Relaxed structures from a DFT study of Ti(CH3CH(CH3)O)2 adsorbed on Si-terminated C49-TiSi2(021) (axes a < c < b)

They can include metastable forms and reference structures, such as a clean host or a free molecule. Learned potentials proposed many of the starting structures, and made any amorphous part.

A slab (C6H14O2Si60Ti31), relaxed in rev-vdW-DF2 with the first 50 atoms held:
113
Lattice="11.7086 0 0 -1.6479 11.592 0 0 0 27.5" pbc="T T F"
Si 1.822 2.099 6
Si 10.859 4.418 6
Si 8.188 6.736 6
Si 5.517 9.055 6
Si 2.845 11.373 6
Si 8.806 2.053 6.371
Si 6.135 4.371 6.371
Si 3.464 6.689 6.371
Si 0.793 9.008 6.371
Si 9.83 11.326 6.371
Ti 7.108 0.096 7.026
Ti 4.437 2.414 7.026
Ti 1.766 4.732 7.026
Ti -0.906 7.051 7.026
Ti 8.132 9.369 7.026
Ti 11.299 2.226 7.299
Ti 8.627 4.544 7.299
Ti 5.956 6.863 7.299
Ti 3.285 9.181 7.299
Ti 0.614 11.499 7.299
Si 9.6 0.269 7.954
Si 6.929 2.587 7.954
Si 4.258 4.906 7.954
Si 1.586 7.224 7.954
Si -1.085 9.543 7.954
Si 4.876 0.222 8.325
Si 2.205 2.541 8.325
Si -0.466 4.859 8.325
Si 8.571 7.177 8.325
Si 5.9 9.496 8.325
Si 0.732 0.844 9.162
Si 9.77 3.162 9.162
Si 7.098 5.481 9.162
Si 4.427 7.799 9.162
Si 1.756 10.117 9.162
Si 7.717 0.797 9.533
Si 5.045 3.115 9.533
Si 2.374 5.434 9.533
Si -0.297 7.752 9.533
Si 8.74 10.07 9.533
Ti 3.347 1.158 10.188
Ti 0.676 3.477 10.188
Ti 9.713 5.795 10.188
Ti 7.042 8.114 10.188
Ti 4.371 10.432 10.188
Ti 10.209 0.97 10.46
Ti 7.538 3.289 10.46
Ti 4.866 5.607 10.46
Ti 2.195 7.926 10.46
Ti -0.476 10.244 10.46
Si 5.842 1.329 11.13
Si 3.192 3.645 11.113
Si 0.51 5.982 11.124
Si 9.53 8.293 11.107
Si 6.855 10.612 11.126
Si 1.151 1.313 11.505
Si 10.142 3.595 11.49
Si 7.491 5.938 11.494
Si 4.825 8.276 11.511
Si 2.164 10.582 11.528
Si 8.69 1.925 12.333
Si 6.038 4.255 12.329
Si 3.364 6.572 12.322
Si 0.691 8.882 12.339
Si 9.729 11.234 12.312
Si 3.931 1.805 12.793
Si 1.328 4.118 12.756
Si 10.281 6.515 12.791
Si 7.592 8.802 12.777
Si 4.933 11.087 12.802
Ti 11.261 2.156 13.331
Ti 5.907 6.815 13.326
Ti 8.568 4.505 13.355
Ti 3.211 9.107 13.377
Ti 0.555 11.435 13.354
Ti 10.096 9.066 13.53
Ti 6.45 2.036 13.604
Ti 3.805 4.351 13.593
Ti 1.153 6.636 13.606
Ti 7.473 11.316 13.595
Si -0.619 4.591 14.116
Si 4.789 0.119 14.37
Si 2.149 2.411 14.352
Si 8.356 7.062 14.355
Si 5.805 9.397 14.362
Si 3.599 6.767 14.634
Si 9.894 11.436 14.639
Si 8.877 2.141 14.654
Si 6.22 4.466 14.652
Si 0.752 9.061 14.688
O 0.134 5.582 15.459
Ti 10.61 7.246 15.535
H 1.524 4.29 16.284
C 0.747 4.958 16.693
H 10.958 3.384 16.777
H 2.063 6.663 16.943
H 8.194 9.623 17.046
O 10.258 7.889 17.154
C -0.324 4.17 17.416
H -1.146 10.554 17.431
C 1.369 6.049 17.535
H 10.573 4.832 17.762
H 7.711 8.106 17.848
H 0.602 6.698 17.984
C 8.3 9.027 17.966
C 9.766 8.702 18.217
H 0.123 3.685 18.296
H 1.945 5.577 18.344
C -1.07 9.944 18.345
H -0.016 9.67 18.494
H 7.888 9.603 18.808
H 9.857 8.093 19.138
H -1.399 10.552 19.2

A slab (C6H14O2Si60Ti31), relaxed in rev-vdW-DF2 with the first 50 atoms held:
113
Lattice="11.7086 0 0 -1.6479 11.592 0 0 0 27.5" pbc="T T F"
Si 1.822 2.099 6
Si 10.859 4.418 6
Si 8.188 6.736 6
Si 5.517 9.055 6
Si 2.845 11.373 6
Si 8.806 2.053 6.371
Si 6.135 4.371 6.371
Si 3.464 6.689 6.371
Si 0.793 9.008 6.371
Si 9.83 11.326 6.371
Ti 7.108 0.096 7.026
Ti 4.437 2.414 7.026
Ti 1.766 4.732 7.026
Ti -0.906 7.051 7.026
Ti 8.132 9.369 7.026
Ti 11.299 2.226 7.299
Ti 8.627 4.544 7.299
Ti 5.956 6.863 7.299
Ti 3.285 9.181 7.299
Ti 0.614 11.499 7.299
Si 9.6 0.269 7.954
Si 6.929 2.587 7.954
Si 4.258 4.906 7.954
Si 1.586 7.224 7.954
Si -1.085 9.543 7.954
Si 4.876 0.222 8.325
Si 2.205 2.541 8.325
Si -0.466 4.859 8.325
Si 8.571 7.177 8.325
Si 5.9 9.496 8.325
Si 0.732 0.844 9.162
Si 9.77 3.162 9.162
Si 7.098 5.481 9.162
Si 4.427 7.799 9.162
Si 1.756 10.117 9.162
Si 7.717 0.797 9.533
Si 5.045 3.115 9.533
Si 2.374 5.434 9.533
Si -0.297 7.752 9.533
Si 8.74 10.07 9.533
Ti 3.347 1.158 10.188
Ti 0.676 3.477 10.188
Ti 9.713 5.795 10.188
Ti 7.042 8.114 10.188
Ti 4.371 10.432 10.188
Ti 10.209 0.97 10.46
Ti 7.538 3.289 10.46
Ti 4.866 5.607 10.46
Ti 2.195 7.926 10.46
Ti -0.476 10.244 10.46
Si 3.168 3.66 11.129
Si 0.497 5.971 11.137
Si 5.854 1.314 11.158
Si 9.509 8.3 11.152
Si 6.877 10.609 11.182
Si 1.128 1.324 11.501
Si 10.181 3.641 11.508
Si 7.52 5.941 11.486
Si 4.824 8.248 11.517
Si 2.153 10.592 11.489
Si 8.708 1.939 12.33
Si 6.041 4.229 12.314
Si 0.68 8.895 12.309
Si 9.714 11.221 12.322
Si 3.364 6.576 12.353
Si 3.92 1.858 12.777
Si 1.252 4.15 12.811
Si 10.29 6.475 12.796
Si 7.604 8.787 12.805
Si 4.999 11.086 12.786
Ti 11.239 2.19 13.344
Ti 8.57 4.524 13.306
Ti 5.947 6.724 13.317
Ti 3.179 9.149 13.321
Ti 0.569 11.455 13.292
Ti 6.463 2.03 13.614
Ti 3.793 4.369 13.59
Ti 1.111 6.696 13.593
Ti 10.159 9.016 13.604
Ti 7.533 11.361 13.752
Si 4.654 0.08 14.248
Si 2.133 2.437 14.359
Si -0.552 4.79 14.361
Si 8.496 7.094 14.356
Si 8.897 2.26 14.633
Si 6.214 4.424 14.633
Si 0.852 9.114 14.625
Si 10.028 11.462 14.616
Si 3.531 6.786 14.719
Si 5.165 8.491 14.908
Ti 5.078 10.925 15.511
O 7.031 10.789 15.62
H 8.797 10.366 16.553
C 7.76 10.566 16.877
H 4.56 1.898 17.047
H 7.301 8.447 16.98
H 1.692 11.246 17.132
O 4.399 11.229 17.126
H 9.799 1.091 17.166
C 7.242 9.343 17.614
C 9.38 0.238 17.719
H 8.353 0.483 18.028
C 5.053 1.65 18
H 6.039 2.136 18.016
H 6.205 9.478 17.953
C 5.188 0.14 18.147
H 2.344 9.92 18.137
C 2.202 11.008 18.079
H 7.877 9.177 18.498
H 9.988 0.084 18.623
H 4.448 2.06 18.822
H 1.556 11.325 18.911
H 4.038 11.497 19.109

A slab (C6H14O2Si60Ti31), relaxed in rev-vdW-DF2 with the first 50 atoms held:
113
Lattice="11.7086 0 0 -1.6479 11.592 0 0 0 27.5" pbc="T T F"
Si 1.822 2.099 6
Si 10.859 4.418 6
Si 8.188 6.736 6
Si 5.517 9.055 6
Si 2.845 11.373 6
Si 8.806 2.053 6.371
Si 6.135 4.371 6.371
Si 3.464 6.689 6.371
Si 0.793 9.008 6.371
Si 9.83 11.326 6.371
Ti 7.108 0.096 7.026
Ti 4.437 2.414 7.026
Ti 1.766 4.732 7.026
Ti -0.906 7.051 7.026
Ti 8.132 9.369 7.026
Ti 11.299 2.226 7.299
Ti 8.627 4.544 7.299
Ti 5.956 6.863 7.299
Ti 3.285 9.181 7.299
Ti 0.614 11.499 7.299
Si 9.6 0.269 7.954
Si 6.929 2.587 7.954
Si 4.258 4.906 7.954
Si 1.586 7.224 7.954
Si -1.085 9.543 7.954
Si 4.876 0.222 8.325
Si 2.205 2.541 8.325
Si -0.466 4.859 8.325
Si 8.571 7.177 8.325
Si 5.9 9.496 8.325
Si 0.732 0.844 9.162
Si 9.77 3.162 9.162
Si 7.098 5.481 9.162
Si 4.427 7.799 9.162
Si 1.756 10.117 9.162
Si 7.717 0.797 9.533
Si 5.045 3.115 9.533
Si 2.374 5.434 9.533
Si -0.297 7.752 9.533
Si 8.74 10.07 9.533
Ti 3.347 1.158 10.188
Ti 0.676 3.477 10.188
Ti 9.713 5.795 10.188
Ti 7.042 8.114 10.188
Ti 4.371 10.432 10.188
Ti 10.209 0.97 10.46
Ti 7.538 3.289 10.46
Ti 4.866 5.607 10.46
Ti 2.195 7.926 10.46
Ti -0.476 10.244 10.46
Si 0.499 5.969 11.137
Si 9.544 8.288 11.13
Si 5.841 1.347 11.182
Si 3.184 3.627 11.152
Si 6.843 10.617 11.158
Si 1.128 1.326 11.485
Si 10.186 3.636 11.508
Si 7.518 5.939 11.501
Si 4.841 8.259 11.489
Si 2.144 10.574 11.516
Si 8.708 1.939 12.33
Si 6.048 4.24 12.323
Si 3.368 6.562 12.309
Si 9.703 11.213 12.314
Si 0.694 8.893 12.353
Si 3.935 1.808 12.807
Si 1.267 4.143 12.796
Si 10.299 6.46 12.81
Si 7.653 8.779 12.778
Si 4.93 11.146 12.787
Ti 11.286 2.166 13.306
Ti 8.6 4.48 13.344
Ti 5.918 6.812 13.292
Ti 3.268 9.071 13.32
Ti 0.476 11.471 13.315
Ti 3.802 4.37 13.604
Ti 1.131 6.68 13.593
Ti 10.158 9.007 13.591
Ti 7.466 11.321 13.615
Ti 6.494 2.101 13.753
Si 5.79 9.255 14.248
Si 2.132 2.455 14.356
Si -0.523 4.765 14.361
Si 8.479 7.09 14.359
Si 9.001 2.172 14.633
Si 6.242 4.585 14.617
Si 3.56 6.763 14.624
Si 9.871 11.411 14.633
Si 0.88 9.089 14.719
Si 2.337 10.949 14.902
Ti 4.757 11.199 15.511
O 6.005 1.523 15.623
H 5.362 3.217 16.566
C 5.692 2.212 16.884
H 3.648 1.487 16.98
H 7.54 9.306 17.049
H 5.425 7.87 17.134
O 5.141 10.56 17.125
H 7.743 2.865 17.177
C 4.543 1.54 17.616
C 6.949 2.34 17.728
H 4.809 0.526 17.951
H 7.321 1.35 18.034
C 7.243 9.773 18.001
H 7.629 10.803 18.016
H 4.042 8.388 18.141
C 5.139 8.354 18.081
C 5.727 9.758 18.148
H 4.296 2.144 18.503
H 6.72 2.921 18.634
H 7.71 9.213 18.825
H 5.519 7.742 18.913
H 5.443 10.231 19.108

A slab (C6H14O2Si60Ti31), relaxed in rev-vdW-DF2 with the first 50 atoms held:
113
Lattice="11.7086 0 0 -1.6479 11.592 0 0 0 27.5" pbc="T T F"
Si 1.822 2.099 6
Si 10.859 4.418 6
Si 8.188 6.736 6
Si 5.517 9.055 6
Si 2.845 11.373 6
Si 8.806 2.053 6.371
Si 6.135 4.371 6.371
Si 3.464 6.689 6.371
Si 0.793 9.008 6.371
Si 9.83 11.326 6.371
Ti 7.108 0.096 7.026
Ti 4.437 2.414 7.026
Ti 1.766 4.732 7.026
Ti -0.906 7.051 7.026
Ti 8.132 9.369 7.026
Ti 11.299 2.226 7.299
Ti 8.627 4.544 7.299
Ti 5.956 6.863 7.299
Ti 3.285 9.181 7.299
Ti 0.614 11.499 7.299
Si 9.6 0.269 7.954
Si 6.929 2.587 7.954
Si 4.258 4.906 7.954
Si 1.586 7.224 7.954
Si -1.085 9.543 7.954
Si 4.876 0.222 8.325
Si 2.205 2.541 8.325
Si -0.466 4.859 8.325
Si 8.571 7.177 8.325
Si 5.9 9.496 8.325
Si 0.732 0.844 9.162
Si 9.77 3.162 9.162
Si 7.098 5.481 9.162
Si 4.427 7.799 9.162
Si 1.756 10.117 9.162
Si 7.717 0.797 9.533
Si 5.045 3.115 9.533
Si 2.374 5.434 9.533
Si -0.297 7.752 9.533
Si 8.74 10.07 9.533
Ti 3.347 1.158 10.188
Ti 0.676 3.477 10.188
Ti 9.713 5.795 10.188
Ti 7.042 8.114 10.188
Ti 4.371 10.432 10.188
Ti 10.209 0.97 10.46
Ti 7.538 3.289 10.46
Ti 4.866 5.607 10.46
Ti 2.195 7.926 10.46
Ti -0.476 10.244 10.46
Si 5.839 1.334 11.137
Si 6.862 10.616 11.129
Si 3.143 3.663 11.152
Si 0.511 5.972 11.182
Si 9.549 8.27 11.158
Si 1.154 1.304 11.485
Si 10.166 3.611 11.517
Si 7.496 5.955 11.489
Si 4.822 8.279 11.501
Si 2.167 10.596 11.508
Si 6.023 4.258 12.309
Si 3.347 6.584 12.322
Si 0.695 8.894 12.33
Si 9.736 11.184 12.314
Si 8.706 1.938 12.353
Si 3.924 1.838 12.796
Si 1.237 4.151 12.806
Si 10.341 6.449 12.787
Si 7.614 8.813 12.777
Si 4.946 11.105 12.811
Ti 11.289 2.086 13.316
Ti 8.521 4.512 13.321
Ti 5.911 6.818 13.292
Ti 3.225 9.145 13.344
Ti 0.556 11.479 13.305
Ti 6.454 2.059 13.593
Ti 3.792 4.379 13.604
Ti 10.158 8.985 13.615
Ti 7.488 11.324 13.591
Ti 1.166 6.725 13.753
Si 8.348 7.035 14.248
Si 4.79 0.153 14.361
Si 2.131 2.456 14.356
Si 5.827 9.392 14.359
Si 6.195 4.477 14.625
Si 3.661 6.825 14.617
Si 0.883 9.216 14.633
Si 9.909 11.378 14.633
Si 8.874 2.15 14.719
Si 10.509 3.854 14.906
Ti 10.418 6.286 15.512
O 0.663 6.157 15.623
H 2.431 5.752 16.561
C 1.391 5.941 16.881
H 0.952 3.817 16.978
H 8.212 8.819 17.047
H 7.027 6.556 17.133
O 9.733 6.581 17.126
H 1.759 8.062 17.175
C 0.883 4.711 17.614
C 1.347 7.204 17.726
H -0.156 4.836 17.952
H 0.316 7.436 18.033
C 8.709 8.579 18
H 9.688 9.08 18.015
H 7.698 5.241 18.138
C 7.54 6.327 18.08
C 8.867 7.071 18.148
H 1.518 4.549 18.499
H 1.955 7.055 18.631
H 8.098 8.979 18.823
H 6.889 6.634 18.912
H 9.369 6.843 19.109

A slab (C6H14O2Si60Ti31), relaxed in rev-vdW-DF2 with the first 50 atoms held:
113
Lattice="11.7086 0 0 -1.6479 11.592 0 0 0 27.5" pbc="T T F"
Si 1.822 2.099 6
Si 10.859 4.418 6
Si 8.188 6.736 6
Si 5.517 9.055 6
Si 2.845 11.373 6
Si 8.806 2.053 6.371
Si 6.135 4.371 6.371
Si 3.464 6.689 6.371
Si 0.793 9.008 6.371
Si 9.83 11.326 6.371
Ti 7.108 0.096 7.026
Ti 4.437 2.414 7.026
Ti 1.766 4.732 7.026
Ti -0.906 7.051 7.026
Ti 8.132 9.369 7.026
Ti 11.299 2.226 7.299
Ti 8.627 4.544 7.299
Ti 5.956 6.863 7.299
Ti 3.285 9.181 7.299
Ti 0.614 11.499 7.299
Si 9.6 0.269 7.954
Si 6.929 2.587 7.954
Si 4.258 4.906 7.954
Si 1.586 7.224 7.954
Si -1.085 9.543 7.954
Si 4.876 0.222 8.325
Si 2.205 2.541 8.325
Si -0.466 4.859 8.325
Si 8.571 7.177 8.325
Si 5.9 9.496 8.325
Si 0.732 0.844 9.162
Si 9.77 3.162 9.162
Si 7.098 5.481 9.162
Si 4.427 7.799 9.162
Si 1.756 10.117 9.162
Si 7.717 0.797 9.533
Si 5.045 3.115 9.533
Si 2.374 5.434 9.533
Si -0.297 7.752 9.533
Si 8.74 10.07 9.533
Ti 3.347 1.158 10.188
Ti 0.676 3.477 10.188
Ti 9.713 5.795 10.188
Ti 7.042 8.114 10.188
Ti 4.371 10.432 10.188
Ti 10.209 0.97 10.46
Ti 7.538 3.289 10.46
Ti 4.866 5.607 10.46
Ti 2.195 7.926 10.46
Ti -0.476 10.244 10.46
Si 5.846 1.329 11.107
Si 3.18 3.665 11.125
Si 0.488 5.992 11.113
Si 9.531 8.289 11.13
Si 6.87 10.599 11.126
Si 1.109 1.273 11.49
Si 10.175 3.643 11.505
Si 7.5 5.95 11.528
Si 4.843 8.261 11.511
Si 2.154 10.571 11.494
Si 8.73 1.94 12.312
Si 6.024 4.253 12.337
Si 3.362 6.573 12.322
Si 0.691 8.896 12.329
Si 9.72 11.193 12.333
Si 3.981 1.822 12.792
Si 1.218 4.213 12.756
Si 10.271 6.465 12.792
Si 7.611 8.763 12.803
Si 4.975 11.074 12.778
Ti 11.235 2.178 13.331
Ti 3.244 9.126 13.326
Ti 8.571 4.478 13.353
Ti 5.893 6.78 13.377
Ti 0.583 11.435 13.355
Ti 6.532 1.999 13.531
Ti 3.735 4.394 13.607
Ti 1.101 6.698 13.593
Ti 10.145 8.991 13.604
Ti 7.48 11.31 13.596
Si 1.961 2.352 14.116
Si -0.587 4.785 14.351
Si 8.481 7.077 14.37
Si 5.815 9.39 14.363
Si 3.146 11.585 14.36
Si 8.908 2.133 14.639
Si 3.521 6.835 14.634
Si 6.192 4.34 14.685
Si 0.874 9.105 14.652
Si 9.909 11.408 14.654
Ti 4.657 2.255 15.535
O 2.833 3.237 15.46
H 1.347 4.419 16.281
C 2.123 3.751 16.692
H 0.789 2.035 16.777
H 3.613 5.305 16.943
H 7.468 0.369 17.1
O 5.354 2.04 17.155
C 1.502 2.575 17.417
H 7.902 2.892 17.401
C 3.105 4.531 17.536
H 2.277 1.873 17.766
H 4.438 11.208 17.936
C 6.868 0.384 18.022
H 3.857 3.871 17.992
C 6.251 1.761 18.227
H 0.954 2.946 18.295
C 7.29 2.873 18.316
H 2.548 5.035 18.34
H 6.806 3.853 18.431
H 7.519 0.129 18.871
H 5.638 1.758 19.149
H 7.952 2.705 19.177
